Relaxed structures: Cr(110) on W2C(111) (ζ-Fe2N structure)

The metal film is strained to fit the substrate, and the learned potential PET-MAD placed it. DFT then relaxed the substrate's upper half and the film's two nearest planes, with the rest of the film rigid.

The substrate's slab alone (12 C and 24 W atoms), relaxed in r2SCAN+rVV10:
36
Lattice="7.0126 0 0 -3.1639 6.9967 0 0 0 26.545" pbc="T T F"
C 0.563 4.571 5.5
C 2.204 1.266 5.622
W 0.336 6.705 5.623
W 2.642 4.711 5.773
W -1.429 4.457 6.158
C 5.733 2.38 6.342
C 4.114 6.001 6.308
W 0.819 2.601 6.373
W 3.662 2.369 6.717
W 5.795 0.372 6.924
W 1.677 0.063 7.44
W 0.806 5.139 7.73
W 3.631 4.931 8.267
W -1.153 3.022 8.517
C 3.779 2.855 8.732
C 2.195 6.405 8.719
W 1.697 2.727 8.983
W 3.946 0.824 9.302
C 1.859 0.703 9.532
C 0.277 4.201 9.532
W -0.23 0.566 9.736
W -1.18 5.63 10.059
W 1.764 5.296 10.5
W 3.97 3.547 10.735
W -0.263 3.202 11.274
W 2.014 1.276 11.577
C -0.085 1.091 11.738
W 4.802 0.985 11.976
W 3.929 6.009 12.229
W -0.288 5.758 12.557
C 1.822 6.027 12.636
C 3.405 2.401 12.687
W 1.973 3.947 12.847
W 4.881 3.691 13.255
C -0.036 3.896 13.539
W 0.08 1.892 13.556

The strained film alone (32 Cr atoms), relaxed in r2SCAN+rVV10:
32
Lattice="7.0126 0 0 -3.1639 6.9967 0 0 0 26.545" pbc="T T F"
Cr 6.252 0.42 15.448
Cr 1.474 1.295 15.448
Cr 3.708 2.169 15.448
Cr -1.07 3.044 15.448
Cr 1.164 3.919 15.448
Cr 3.398 4.793 15.448
Cr -1.38 5.668 15.448
Cr 0.854 6.542 15.448
Cr 2.746 0.42 17.558
Cr 4.98 1.295 17.558
Cr 0.202 2.17 17.558
Cr 2.436 3.044 17.558
Cr 4.67 3.919 17.558
Cr -0.108 4.793 17.558
Cr 2.126 5.668 17.558
Cr -2.652 6.542 17.558
Cr 6.252 0.42 19.67
Cr 1.474 1.295 19.67
Cr 3.708 2.17 19.67
Cr -1.071 3.044 19.67
Cr 1.164 3.919 19.67
Cr 3.398 4.793 19.67
Cr -1.381 5.668 19.67
Cr 0.854 6.542 19.67
Cr 2.746 0.42 21.752
Cr 4.98 1.295 21.752
Cr 0.201 2.17 21.752
Cr 2.436 3.044 21.752
Cr 4.67 3.919 21.752
Cr -0.108 4.793 21.752
Cr 2.126 5.668 21.752
Cr -2.653 6.542 21.752
